Relaxed crystal structures

Re2Se3S (P-1), relaxed in r2SCAN+rVV10:
{"group": "P-1", "cell": {"a": 6.56, "b": 6.698, "c": 6.651, "alpha": 91.46, "beta": 104.38, "gamma": 118.83}, "sites": [["Re", "2i", 0.0127, 0.2073, 0.0028], ["Re", "2i", 0.4337, 0.1835, 0.0082], ["Se", "2i", 0.2254, 0.8443, 0.7358], ["S", "2i", 0.2382, 0.109, 0.2714], ["Se", "2i", 0.2522, 0.6334, 0.1988], ["Se", "2i", 0.2772, 0.3933, 0.7728]]}

OsReAsS3 (P21), relaxed in r2SCAN+rVV10:
{"group": "P2_1", "cell": {"a": 5.924, "b": 5.858, "c": 5.983, "beta": 111.82}, "sites": [["Os", "2a", 0.2813, 0, 0.0396], ["Re", "2a", 0.7242, -0.0067, 0.4555], ["S", "2a", 0.3378, 0.3697, 0.9322], ["S", "2a", 0.645, 0.6358, 0.574], ["As", "2a", 0.1488, 0.6238, 0.1191], ["S", "2a", 0.8511, 0.3662, 0.3708]]}

Re2Se3S (P-1), relaxed in r2SCAN+rVV10:
{"group": "P-1", "cell": {"a": 6.531, "b": 6.614, "c": 6.832, "alpha": 92.14, "beta": 105.25, "gamma": 118.81}, "sites": [["Re", "2i", 0.013, 0.2146, 0.0028], ["Re", "2i", 0.4394, 0.1855, 0.0077], ["Se", "2i", 0.2152, 0.8347, 0.7373], ["Se", "2i", 0.2575, 0.1219, 0.2884], ["S", "2i", 0.2517, 0.6362, 0.1726], ["Se", "2i", 0.2701, 0.3865, 0.7739]]}
